Relaxed structures: Zr4CAs4

Films of Zr4CAs4 with (100) faces were cut to different thicknesses. Each has the bulk's composition, and bare surfaces. Indices refer to the conventional cell of the ordered crystal (I4/mmm). The in-plane lattice was held at the bulk's, and all atoms relaxed.

The (100) surface of Zr4CAs4 (I4/mmm), 4.6 Å film, relaxed in PBEsol (VASP):
18
Lattice="21.5594 0 0 0 4.6391 0 0 0 15.3187" pbc="T T F"
As 5.534 0 6.196
As 16.025 0 6.196
Zr 0 0 6.257
C 0 2.32 6.307
Zr 6.54 2.32 6.906
Zr 15.02 2.32 6.906
Zr 10.78 0 7.019
As 9.122 2.32 7.023
As 12.438 2.32 7.023
As 1.658 0 8.296
As 19.901 0 8.296
Zr 0 2.32 8.3
Zr 4.24 0 8.412
Zr 17.319 0 8.412
C 10.78 0 9.012
As 5.245 2.32 9.123
Zr 10.78 2.32 9.061
As 16.314 2.32 9.123

The (100) surface of Zr4CAs4 (I4/mmm), 7.0 Å film, relaxed in PBEsol (VASP):
27
Lattice="21.5594 0 0 0 4.6391 0 0 0 17.6374" pbc="T T F"
As 5.299 0 6.205
As 16.261 0 6.205
Zr 6.527 2.32 6.434
Zr 15.032 2.32 6.434
As 9.115 2.32 6.56
As 12.444 2.32 6.56
Zr 0 0 6.729
Zr 10.78 0 6.73
C 0 2.32 6.665
As 1.726 0 8.819
Zr 4.536 0 8.819
C 10.78 0 8.819
Zr 17.024 0 8.819
As 19.834 0 8.819
Zr 0 2.32 8.819
As 5.726 2.32 8.819
Zr 10.78 2.32 8.819
As 15.833 2.32 8.819
Zr 0 0 10.909
Zr 10.78 0 10.907
C 0 2.32 10.973
As 9.115 2.32 11.078
As 12.444 2.32 11.078
Zr 6.527 2.32 11.204
Zr 15.032 2.32 11.204
As 5.299 0 11.432
As 16.261 0 11.432

The (100) surface of Zr4CAs4 (I4/mmm), 9.3 Å film, relaxed in PBEsol (VASP):
36
Lattice="21.5594 0 0 0 4.6391 0 0 0 19.956" pbc="T T F"
As 5.439 0 6.045
As 16.12 0 6.045
Zr 0 0 6.518
C 0 2.32 6.486
Zr 6.575 2.32 6.58
Zr 14.985 2.32 6.58
As 9.128 2.32 6.87
As 12.431 2.32 6.87
Zr 10.78 0 6.99
Zr 4.385 0 8.454
Zr 17.175 0 8.454
As 1.697 0 8.581
As 19.862 0 8.581
Zr 0 2.32 8.615
As 5.582 2.32 8.912
As 15.978 2.32 8.912
C 10.78 0 9.03
Zr 10.78 2.32 9.097
Zr 0 0 10.859
C 0 2.32 10.926
As 5.198 0 11.044
As 16.361 0 11.044
Zr 10.78 0 11.341
As 9.083 2.32 11.375
As 12.477 2.32 11.375
Zr 6.395 2.32 11.502
Zr 15.164 2.32 11.502
Zr 0 2.32 12.966
As 1.652 0 13.086
As 19.908 0 13.086
Zr 4.205 0 13.376
Zr 17.354 0 13.376
Zr 10.78 2.32 13.438
C 10.78 0 13.47
As 5.34 2.32 13.911
As 16.219 2.32 13.911
